Relaxed surfaces of InVO4 (I41/amd)

Miller indices refer to the conventional cell with roughly a = 6.9 Å, c = 6.2 Å. A slab's termination, or an adsorbate's site, needn't be the most stable one. Unless it was free, the lattice is the bulk crystal's, which may come from another functional.

A (100) slab (8 In, 32 O and 8 V atoms), relaxed in r2SCAN:
48
Lattice="6.3302 0 0 0 6.8069 0 0 0 27.4242" pbc="T T F"
O 6.134 1.695 7.073
O 5.719 4.961 7.351
O 1.835 3.946 8.293
O 1.476 6.646 8.327
V 5.277 1.544 8.414
O 4.204 0.178 8.477
O 4.035 2.804 8.489
V 0.592 5.182 8.488
In 3.912 4.912 8.587
In 2.096 1.822 8.75
O 0.139 1.813 9.717
O 6.003 5.054 9.952
O 3.158 5.093 10.548
O 2.605 1.685 10.824
O 4.949 0.381 11.829
In 0.587 1.69 11.81
O 4.911 3.046 11.86
V 3.866 1.702 12.023
V 2.279 5.096 11.975
O 1.216 3.761 12.089
In 5.533 5.113 12.064
O 1.189 6.418 12.074
O 3.52 5.121 13.192
O 3.05 1.682 13.479
O 0.131 1.71 13.893
O 5.992 5.078 14.18
V 5.645 1.69 15.349
O 1.992 3.781 15.299
In 3.978 5.086 15.308
O 1.965 6.438 15.284
V 0.903 5.103 15.398
O 4.6 0.346 15.512
O 4.562 3.011 15.543
In 2.594 1.702 15.562
O 0.576 1.707 16.549
O 0.023 5.106 16.825
O 3.508 5.145 17.421
O 3.042 1.58 17.655
In 1.085 1.57 18.622
In 5.6 5.287 18.786
O 5.476 0.588 18.883
O 5.308 3.214 18.895
V 2.59 5.017 18.884
V 4.235 1.849 18.958
O 1.705 3.553 19.046
O 1.347 6.253 19.079
O 3.792 5.238 20.022
O 3.378 1.697 20.299

A (101) slab (6 In, 24 O and 6 V atoms), relaxed in r2SCAN with the first 12 atoms held:
36
Lattice="5.7606 0 0 -1.739 5.4919 0 0 0 27.3077" pbc="T T F"
In 3.179 4 11.916
O 2.231 2.12 12.287
O -1.076 5.471 12.287
O -0.649 2.585 12.542
O 1.674 5.102 12.958
V 2.038 0.617 13.074
V -0.842 2.726 14.233
O 3.543 3.733 14.35
O 1.845 0.758 14.765
O 4.725 1.223 15.021
O 0.532 3.364 15.021
In 2.038 4.835 15.392
O 2.907 2.492 7.457
O -1.226 4.714 7.457
In 1.523 0.994 7.675
O -0.132 2.206 7.96
O 1.573 5.176 8.031
V 4.269 3.201 8.207
V 1.435 5.277 9.673
O 1.755 0.824 9.817
O 4.176 3.269 9.958
O 4.599 0.397 10.405
O 1.282 3.734 10.405
In 0.215 1.952 10.761
In 0.981 1.391 16.547
O 2.357 2.946 16.903
O 3.935 5.101 16.903
O 2.78 0.074 17.349
O -0.559 2.519 17.49
V 3.782 3.558 17.635
V 2.687 0.141 19.1
O 1.328 1.137 19.347
O 3.644 3.659 19.277
In -0.327 2.349 19.633
O 4.049 0.851 19.85
O 0.683 4.121 19.85

A (301) slab (10 In, 40 O and 10 V atoms), relaxed in r2SCAN with the first 24 atoms held:
60
Lattice="6.8069 0 0 -3.4034 10.0869 0 0 0 25.7935" pbc="T T F"
V -1.702 8.659 11.028
O -0.375 7.647 11.391
O 3.778 7.647 11.391
O 5.105 3.265 11.552
In 1.702 7.169 11.562
O 1.702 2.73 11.743
O 1.702 0.032 11.914
In -1.702 5.68 12.096
O 1.702 9.584 12.106
O 0.375 5.202 12.267
O 3.029 5.202 12.267
V 1.702 4.19 12.63
V 5.105 2.7 13.164
O -0.375 1.688 13.527
O 3.778 1.688 13.527
In 1.702 1.21 13.698
O 1.702 7.393 13.688
O -1.702 6.858 13.879
O 5.105 4.16 14.05
O 1.702 3.625 14.242
In 1.702 9.808 14.232
O -3.029 9.33 14.403
O -0.375 9.33 14.403
V -1.702 8.318 14.766
O 1.362 4.912 7.341
O 4.689 4.603 7.561
O -0.563 6.964 7.828
O 3.442 7.062 7.845
In 1.436 7.059 8.144
V -1.996 6.102 8.262
V 1.308 4.274 8.847
O 2.612 3.083 9.059
O -0.078 3.332 9.095
In 4.683 3.334 9.452
O -1.546 9.279 9.479
O 1.63 8.613 9.594
O 1.505 5.713 9.854
O 4.016 1.192 9.983
O 4.844 5.517 9.952
O -0.191 0.812 10.083
In 1.863 1.335 10.111
V 5.209 0.008 10.458
V 1.806 6.882 15.335
In -1.54 5.555 15.683
O 3.212 6.079 15.711
O 1.441 1.373 15.842
O 0.613 5.698 15.811
O 4.908 1.177 15.94
O 1.63 8.364 16.2
In 1.28 3.556 16.342
O -1.546 7.698 16.314
O 3.326 3.558 16.698
O -0.792 3.807 16.735
V 4.711 2.616 16.946
V 1.408 0.788 17.531
In 1.436 9.918 17.649
O 3.442 9.915 17.948
O -0.563 10.013 17.966
O 1.285 2.287 18.232
O 4.766 1.978 18.452

A (100) slab (32 In, 128 O and 32 V atoms), relaxed in r2SCAN:
192
Lattice="13.6138 0 0 -6.8069 12.6605 0 0 0 27.4242" pbc="T T F"
O 4.645 0.221 7.253
O 11.452 0.221 7.253
O 2.194 6.049 7.259
O 9.001 6.049 7.259
O -1.245 6.551 7.253
O 5.562 6.551 7.253
O -5.601 12.379 7.26
O 1.206 12.379 7.26
O 2.573 2.079 8.313
O 9.38 2.079 8.313
O 4.227 4.164 8.307
O 11.034 4.164 8.307
O 0.827 8.409 8.313
O 7.634 8.409 8.313
O -0.827 10.494 8.307
O 5.98 10.494 8.307
O 0.12 4.468 8.374
O 6.927 4.468 8.374
V -1.271 5.397 8.429
V 5.536 5.397 8.429
O -3.527 10.798 8.375
O 3.28 10.798 8.375
V -2.136 11.727 8.429
V 4.671 11.727 8.429
V 1.262 0.848 8.454
V 8.069 0.848 8.454
O -0.122 1.792 8.454
O 6.685 1.792 8.454
V 2.138 7.178 8.454
V 8.945 7.178 8.454
O -3.285 8.122 8.454
O 3.522 8.122 8.455
In 4.658 2.04 8.658
In 11.465 2.039 8.658
In 2.138 4.202 8.662
In 8.945 4.201 8.662
In -1.258 8.37 8.658
In 5.549 8.37 8.658
In -5.545 10.532 8.662
In 1.262 10.532 8.662
O 4.749 0.096 9.848
O 11.556 0.096 9.848
O -1.349 6.426 9.848
O 5.458 6.426 9.848
O 2.042 6.122 9.854
O 8.849 6.122 9.854
O -5.449 12.452 9.854
O 1.358 12.452 9.854
O 4.867 2.734 10.704
O 11.674 2.734 10.705
O 1.829 3.497 10.694
O 8.636 3.497 10.694
O -1.467 9.064 10.705
O 5.34 9.064 10.705
O -5.236 9.827 10.694
O 1.571 9.827 10.694
In 5.012 0.697 11.903
In 11.819 0.697 11.902
O 2.873 1.109 11.906
O 9.68 1.109 11.906
O 0.214 1.476 11.948
O 7.021 1.476 11.948
O -0.333 4.771 11.937
O 6.474 4.771 11.937
O 3.837 5.123 11.945
O 10.644 5.123 11.945
In 1.708 5.491 11.906
In 8.515 5.491 11.906
In -1.613 7.027 11.902
In 5.194 7.027 11.902
O 0.527 7.439 11.906
O 7.333 7.439 11.906
O -3.622 7.806 11.948
O 3.185 7.806 11.948
O -3.074 11.102 11.938
O 3.732 11.102 11.938
O -0.438 11.453 11.945
O 6.369 11.453 11.945
In -5.115 11.822 11.906
In 1.692 11.822 11.906
V 1.652 2.352 11.977
V 8.459 2.352 11.976
V -1.767 3.871 11.989
V 5.04 3.871 11.989
V 1.748 8.682 11.976
V 8.555 8.682 11.977
V -1.64 10.202 11.989
V 5.167 10.202 11.989
O 1.748 3.355 13.343
O 8.555 3.355 13.343
O -5.155 9.685 13.343
O 1.652 9.685 13.343
O 4.906 2.876 13.357
O 11.713 2.876 13.357
O -1.507 9.206 13.358
O 5.3 9.206 13.357
O 4.907 0.177 13.968
O 11.714 0.177 13.967
O 1.652 6.029 13.983
O 8.458 6.029 13.982
O -1.507 6.507 13.967
O 5.3 6.507 13.967
O -5.059 12.359 13.983
O 1.748 12.359 13.983
V 1.653 0.701 15.349
V 8.46 0.701 15.349
V -1.64 5.512 15.335
V 5.166 5.512 15.335
V 1.747 7.032 15.349
V 8.554 7.032 15.349
V -1.767 11.842 15.336
V 5.04 11.842 15.336
O 0.215 1.577 15.378
O 7.022 1.577 15.378
O 2.874 1.944 15.42
O 9.68 1.944 15.42
In 5.013 2.356 15.421
In 11.82 2.356 15.421
In 1.692 3.892 15.418
In 8.499 3.892 15.418
O -0.438 4.26 15.38
O 6.369 4.26 15.38
O 3.732 4.612 15.388
O 10.539 4.612 15.388
O -3.622 7.907 15.377
O 3.185 7.907 15.377
O 0.527 8.275 15.42
O 7.333 8.275 15.42
In -1.613 8.686 15.422
In 5.194 8.686 15.421
In -5.099 10.223 15.418
In 1.708 10.222 15.418
O -2.969 10.591 15.38
O 3.838 10.591 15.38
O -0.332 10.943 15.388
O 6.475 10.943 15.388
O 4.867 0.319 16.62
O 11.674 0.319 16.62
O 1.571 5.886 16.631
O 8.377 5.886 16.631
O -1.467 6.65 16.62
O 5.34 6.65 16.62
O -4.978 12.217 16.631
O 1.829 12.217 16.631
O 4.75 2.957 17.476
O 11.557 2.957 17.476
O 1.357 3.261 17.471
O 8.164 3.261 17.471
O -1.35 9.288 17.477
O 5.457 9.288 17.476
O -4.764 9.591 17.471
O 2.043 9.592 17.471
In 4.658 1.014 18.666
In 11.465 1.014 18.666
In 1.262 5.182 18.663
In 8.069 5.182 18.663
In -1.259 7.344 18.666
In 5.548 7.344 18.666
In -4.669 11.513 18.663
In 2.138 11.513 18.663
O -0.122 1.262 18.874
O 6.685 1.262 18.874
V 1.262 2.206 18.872
V 8.069 2.206 18.872
V -2.136 3.987 18.895
V 4.671 3.987 18.895
O 3.28 4.916 18.948
O 10.087 4.916 18.948
O -3.285 7.592 18.874
O 3.521 7.592 18.873
V 2.138 8.536 18.871
V 8.945 8.536 18.872
V -1.272 10.317 18.895
V 5.535 10.317 18.895
O 0.12 11.247 18.949
O 6.926 11.247 18.948
O 2.573 0.975 19.012
O 9.38 0.975 19.012
O -0.827 5.22 19.018
O 5.98 5.22 19.018
O 0.827 7.305 19.012
O 7.634 7.305 19.012
O -2.581 11.55 19.018
O 4.226 11.55 19.018
O 4.644 2.833 20.071
O 11.451 2.833 20.071
O 1.207 3.336 20.066
O 8.014 3.336 20.066
O -1.245 9.163 20.071
O 5.562 9.163 20.071
O -4.615 9.666 20.066
O 2.192 9.666 20.066
